Relaxed structures from a DFT study of CH3CHCH2 adsorbed on Ir(211)

They can include metastable forms and reference structures, such as a clean host or a free molecule. Learned potentials proposed many of the starting structures, and made any amorphous part.

A slab (C3H6Ir72), relaxed in rev-vdW-DF2 with the first 36 atoms held:
81
Lattice="10.5678 0 0 -2.1136 10.3543 0 0 0 25" pbc="T T F"
Ir 9.511 0.863 6
Ir 7.397 2.589 6
Ir 5.284 4.314 6
Ir 3.17 6.04 6
Ir 1.057 7.766 6
Ir -1.057 9.492 6
Ir 3.523 0 6.788
Ir 1.409 1.726 6.788
Ir -0.705 3.451 6.788
Ir 7.75 5.177 6.788
Ir 5.636 6.903 6.788
Ir 3.523 8.629 6.788
Ir 5.988 0.863 7.575
Ir 3.875 2.589 7.575
Ir 1.761 4.314 7.575
Ir -0.352 6.04 7.575
Ir 8.102 7.766 7.575
Ir 5.988 9.492 7.575
Ir 0 0 8.363
Ir 8.454 1.726 8.363
Ir 6.341 3.451 8.363
Ir 4.227 5.177 8.363
Ir 2.114 6.903 8.363
Ir 0 8.629 8.363
Ir 2.466 0.863 9.151
Ir 0.352 2.589 9.151
Ir 8.806 4.314 9.151
Ir 6.693 6.04 9.151
Ir 4.579 7.766 9.151
Ir 2.466 9.492 9.151
Ir 7.045 0 9.938
Ir 4.932 1.726 9.938
Ir 2.818 3.451 9.938
Ir 0.705 5.177 9.938
Ir -1.409 6.903 9.938
Ir 7.045 8.629 9.938
Ir 9.497 0.845 10.722
Ir 7.381 2.571 10.719
Ir 5.271 4.293 10.72
Ir 3.155 6.021 10.716
Ir 1.038 7.749 10.719
Ir -1.072 9.473 10.719
Ir 1.391 1.699 11.454
Ir 9.841 3.429 11.456
Ir 7.731 5.151 11.457
Ir 5.615 6.875 11.455
Ir 3.498 8.602 11.456
Ir 1.386 10.332 11.457
Ir 5.991 0.868 12.255
Ir 3.877 2.604 12.266
Ir 1.771 4.326 12.255
Ir -0.337 6.046 12.269
Ir 8.106 7.77 12.256
Ir 5.993 9.498 12.254
Ir 8.453 1.728 13.147
Ir 6.339 3.45 13.149
Ir 4.226 5.175 13.137
Ir 2.112 6.901 13.131
Ir 0 8.626 13.149
Ir -2.112 10.353 13.148
Ir 2.46 0.848 13.784
Ir 0.334 2.564 13.772
Ir 8.791 4.306 13.784
Ir 6.675 6.024 13.776
Ir 4.571 7.755 13.774
Ir 2.453 9.474 13.775
Ir 4.888 1.64 14.5
Ir 2.733 3.381 14.544
Ir 0.646 5.079 14.543
Ir 9.08 6.844 14.501
Ir 6.983 8.555 14.501
Ir 4.869 10.279 14.501
H 2.634 7.182 16.27
C 2.726 4.392 16.401
H 3.697 4.899 16.502
C 1.553 5.308 16.453
H 0.937 7.38 16.77
C 1.825 6.74 16.871
H 0.707 4.863 17.013
H 2.652 3.524 17.08
H 2.147 6.757 17.929

A slab (C3H6Ir72), relaxed in rev-vdW-DF2 with the first 36 atoms held:
81
Lattice="10.5678 0 0 -2.1136 10.3543 0 0 0 25" pbc="T T F"
Ir 9.511 0.863 6
Ir 7.397 2.589 6
Ir 5.284 4.314 6
Ir 3.17 6.04 6
Ir 1.057 7.766 6
Ir -1.057 9.492 6
Ir 3.523 0 6.788
Ir 1.409 1.726 6.788
Ir -0.705 3.451 6.788
Ir 7.75 5.177 6.788
Ir 5.636 6.903 6.788
Ir 3.523 8.629 6.788
Ir 5.988 0.863 7.575
Ir 3.875 2.589 7.575
Ir 1.761 4.314 7.575
Ir -0.352 6.04 7.575
Ir 8.102 7.766 7.575
Ir 5.988 9.492 7.575
Ir 0 0 8.363
Ir 8.454 1.726 8.363
Ir 6.341 3.451 8.363
Ir 4.227 5.177 8.363
Ir 2.114 6.903 8.363
Ir 0 8.629 8.363
Ir 2.466 0.863 9.151
Ir 0.352 2.589 9.151
Ir 8.806 4.314 9.151
Ir 6.693 6.04 9.151
Ir 4.579 7.766 9.151
Ir 2.466 9.492 9.151
Ir 7.045 0 9.938
Ir 4.932 1.726 9.938
Ir 2.818 3.451 9.938
Ir 0.705 5.177 9.938
Ir -1.409 6.903 9.938
Ir 7.045 8.629 9.938
Ir 9.496 0.844 10.717
Ir 7.38 2.568 10.719
Ir 5.272 4.292 10.72
Ir 3.156 6.023 10.716
Ir 1.037 7.746 10.714
Ir -1.072 9.471 10.719
Ir 1.392 1.701 11.458
Ir 9.845 3.427 11.454
Ir 7.735 5.151 11.454
Ir 5.619 6.877 11.455
Ir 3.503 8.606 11.453
Ir 1.388 10.334 11.455
Ir 5.983 0.879 12.263
Ir 3.858 2.613 12.292
Ir 1.766 4.315 12.258
Ir -0.322 6.025 12.295
Ir 8.117 7.766 12.261
Ir 5.999 9.498 12.253
Ir 4.229 5.185 13.121
Ir 2.127 6.909 13.123
Ir 0.003 8.624 13.143
Ir 0.001 -0.001 13.152
Ir 8.455 1.725 13.15
Ir 6.338 3.455 13.151
Ir 2.458 0.826 13.77
Ir 0.328 2.563 13.764
Ir 8.779 4.293 13.773
Ir 6.68 6.031 13.777
Ir 4.577 7.762 13.773
Ir 2.46 9.471 13.777
Ir 4.883 1.631 14.502
Ir 0.632 5.151 14.541
Ir 9.088 6.826 14.502
Ir 6.992 8.556 14.503
Ir 4.875 10.286 14.499
Ir 2.785 3.388 14.58
H 2.9 6.588 16.203
C 2.093 4.569 16.297
H 0.952 4.819 16.401
C 2.351 3.192 16.651
H 1.515 2.507 16.816
H 4.025 5.359 16.831
C 2.973 5.681 16.818
H 3.235 2.991 17.265
H 2.678 5.937 17.85

A slab (C3H6Ir72), relaxed in rev-vdW-DF2 with the first 36 atoms held:
81
Lattice="10.5678 0 0 -2.1136 10.3543 0 0 0 25" pbc="T T F"
Ir 9.511 0.863 6
Ir 7.397 2.589 6
Ir 5.284 4.314 6
Ir 3.17 6.04 6
Ir 1.057 7.766 6
Ir -1.057 9.492 6
Ir 3.523 0 6.788
Ir 1.409 1.726 6.788
Ir -0.705 3.451 6.788
Ir 7.75 5.177 6.788
Ir 5.636 6.903 6.788
Ir 3.523 8.629 6.788
Ir 5.988 0.863 7.575
Ir 3.875 2.589 7.575
Ir 1.761 4.314 7.575
Ir -0.352 6.04 7.575
Ir 8.102 7.766 7.575
Ir 5.988 9.492 7.575
Ir 0 0 8.363
Ir 8.454 1.726 8.363
Ir 6.341 3.451 8.363
Ir 4.227 5.177 8.363
Ir 2.114 6.903 8.363
Ir 0 8.629 8.363
Ir 2.466 0.863 9.151
Ir 0.352 2.589 9.151
Ir 8.806 4.314 9.151
Ir 6.693 6.04 9.151
Ir 4.579 7.766 9.151
Ir 2.466 9.492 9.151
Ir 7.045 0 9.938
Ir 4.932 1.726 9.938
Ir 2.818 3.451 9.938
Ir 0.705 5.177 9.938
Ir -1.409 6.903 9.938
Ir 7.045 8.629 9.938
Ir 9.496 0.845 10.717
Ir 7.38 2.57 10.719
Ir 5.268 4.292 10.715
Ir 3.157 6.022 10.716
Ir 1.036 7.749 10.721
Ir -1.073 9.47 10.718
Ir 1.388 1.703 11.456
Ir 9.842 3.429 11.459
Ir 7.733 5.154 11.454
Ir 5.618 6.88 11.454
Ir 3.5 8.604 11.457
Ir 1.387 10.334 11.454
Ir 5.987 0.877 12.259
Ir 3.855 2.615 12.29
Ir 1.764 4.319 12.255
Ir -0.325 6.027 12.29
Ir 8.118 7.765 12.263
Ir 5.992 9.504 12.254
Ir 6.337 3.455 13.144
Ir 4.23 5.193 13.13
Ir 2.119 6.906 13.124
Ir 10.566 0.003 13.152
Ir 8.453 1.728 13.151
Ir 0.002 8.629 13.151
Ir 2.449 0.832 13.772
Ir 0.334 2.567 13.768
Ir 8.774 4.301 13.77
Ir 6.674 6.031 13.776
Ir 4.575 7.762 13.776
Ir 2.459 9.48 13.777
Ir 4.869 1.643 14.5
Ir 2.814 3.372 14.539
Ir 9.074 6.838 14.501
Ir 6.989 8.56 14.5
Ir 4.87 10.289 14.503
Ir 0.644 5.14 14.578
C 1.994 4.734 16.243
H 2.69 5.559 16.421
H 2.465 3.707 16.469
H 0.135 2.731 16.707
C 0.621 4.845 16.696
H 9.337 3.8 17.102
C -0.148 3.662 17.225
H 0.379 5.797 17.186
H 0.059 3.535 18.303

A slab (C3H6Ir72), relaxed in rev-vdW-DF2 with the first 36 atoms held:
81
Lattice="10.5678 0 0 -2.1136 10.3543 0 0 0 25" pbc="T T F"
Ir 9.511 0.863 6
Ir 7.397 2.589 6
Ir 5.284 4.314 6
Ir 3.17 6.04 6
Ir 1.057 7.766 6
Ir -1.057 9.492 6
Ir 3.523 0 6.788
Ir 1.409 1.726 6.788
Ir -0.705 3.451 6.788
Ir 7.75 5.177 6.788
Ir 5.636 6.903 6.788
Ir 3.523 8.629 6.788
Ir 5.988 0.863 7.575
Ir 3.875 2.589 7.575
Ir 1.761 4.314 7.575
Ir -0.352 6.04 7.575
Ir 8.102 7.766 7.575
Ir 5.988 9.492 7.575
Ir 0 0 8.363
Ir 8.454 1.726 8.363
Ir 6.341 3.451 8.363
Ir 4.227 5.177 8.363
Ir 2.114 6.903 8.363
Ir 0 8.629 8.363
Ir 2.466 0.863 9.151
Ir 0.352 2.589 9.151
Ir 8.806 4.314 9.151
Ir 6.693 6.04 9.151
Ir 4.579 7.766 9.151
Ir 2.466 9.492 9.151
Ir 7.045 0 9.938
Ir 4.932 1.726 9.938
Ir 2.818 3.451 9.938
Ir 0.705 5.177 9.938
Ir -1.409 6.903 9.938
Ir 7.045 8.629 9.938
Ir 9.497 0.845 10.722
Ir 7.381 2.571 10.719
Ir 5.27 4.292 10.72
Ir 3.155 6.021 10.716
Ir 1.039 7.749 10.719
Ir -1.071 9.472 10.719
Ir 1.391 1.699 11.454
Ir 9.84 3.428 11.455
Ir 7.731 5.151 11.457
Ir 5.615 6.874 11.456
Ir 3.499 8.603 11.455
Ir 1.387 10.332 11.457
Ir 5.991 0.868 12.256
Ir 3.877 2.603 12.267
Ir 1.772 4.327 12.253
Ir -0.338 6.046 12.265
Ir 8.105 7.77 12.255
Ir 5.993 9.498 12.254
Ir 8.453 1.727 13.148
Ir 6.339 3.45 13.15
Ir 4.227 5.176 13.132
Ir 2.112 6.903 13.132
Ir -0.002 8.626 13.149
Ir -2.112 10.353 13.148
Ir 2.459 0.85 13.784
Ir 0.333 2.565 13.772
Ir 8.793 4.305 13.784
Ir 6.677 6.025 13.777
Ir 4.57 7.755 13.775
Ir 2.454 9.472 13.776
Ir 4.888 1.639 14.5
Ir 2.732 3.383 14.543
Ir 0.652 5.079 14.539
Ir 9.083 6.844 14.499
Ir 6.982 8.555 14.501
Ir 4.87 10.279 14.501
H 1.947 6.458 16.349
C 2.78 4.456 16.366
H 3.77 4.933 16.401
C 1.63 5.405 16.402
H 2.699 3.636 17.1
H -0.256 5.85 17.414
H 0.208 4.128 17.459
C 0.594 5.158 17.489
H 1.066 5.307 18.478

A slab (C3H6Ir72), relaxed in rev-vdW-DF2 with the first 36 atoms held:
81
Lattice="10.5678 0 0 -2.1136 10.3543 0 0 0 25" pbc="T T F"
Ir 9.511 0.863 6
Ir 7.397 2.589 6
Ir 5.284 4.314 6
Ir 3.17 6.04 6
Ir 1.057 7.766 6
Ir -1.057 9.492 6
Ir 3.523 0 6.788
Ir 1.409 1.726 6.788
Ir -0.705 3.451 6.788
Ir 7.75 5.177 6.788
Ir 5.636 6.903 6.788
Ir 3.523 8.629 6.788
Ir 5.988 0.863 7.575
Ir 3.875 2.589 7.575
Ir 1.761 4.314 7.575
Ir -0.352 6.04 7.575
Ir 8.102 7.766 7.575
Ir 5.988 9.492 7.575
Ir 0 0 8.363
Ir 8.454 1.726 8.363
Ir 6.341 3.451 8.363
Ir 4.227 5.177 8.363
Ir 2.114 6.903 8.363
Ir 0 8.629 8.363
Ir 2.466 0.863 9.151
Ir 0.352 2.589 9.151
Ir 8.806 4.314 9.151
Ir 6.693 6.04 9.151
Ir 4.579 7.766 9.151
Ir 2.466 9.492 9.151
Ir 7.045 0 9.938
Ir 4.932 1.726 9.938
Ir 2.818 3.451 9.938
Ir 0.705 5.177 9.938
Ir -1.409 6.903 9.938
Ir 7.045 8.629 9.938
Ir 9.491 0.846 10.72
Ir 7.38 2.568 10.718
Ir 5.268 4.296 10.717
Ir 3.153 6.021 10.719
Ir 1.041 7.743 10.715
Ir -1.07 9.474 10.716
Ir 1.386 1.701 11.457
Ir 9.84 3.432 11.454
Ir 7.728 5.155 11.457
Ir 5.616 6.881 11.459
Ir 3.506 8.604 11.456
Ir 1.39 10.331 11.454
Ir 6.004 0.862 12.263
Ir 3.878 2.601 12.254
Ir 1.76 4.328 12.259
Ir -0.372 6.066 12.29
Ir 8.106 7.769 12.252
Ir 6.015 9.478 12.289
Ir 0.004 0.002 13.125
Ir 2.11 6.906 13.145
Ir 0.003 8.644 13.129
Ir 8.457 1.726 13.151
Ir 6.339 3.456 13.151
Ir 4.226 5.179 13.152
Ir 2.461 0.859 13.776
Ir 0.345 2.576 13.777
Ir 8.789 4.284 13.772
Ir 6.673 6.02 13.771
Ir 4.548 7.75 13.772
Ir 2.446 9.482 13.776
Ir 4.874 1.657 14.499
Ir 2.755 3.385 14.503
Ir 0.641 5.093 14.5
Ir 9.153 6.824 14.539
Ir 4.847 10.292 14.499
Ir 6.987 8.599 14.578
C 8.349 8.176 16.235
H -1.497 8.976 16.428
H 8.776 7.129 16.462
C 6.983 8.354 16.692
H 6.424 7.443 16.936
H 9.28 0.105 17.181
H 5.538 9.777 17.439
C 6.617 9.566 17.511
H 6.85 9.392 18.577
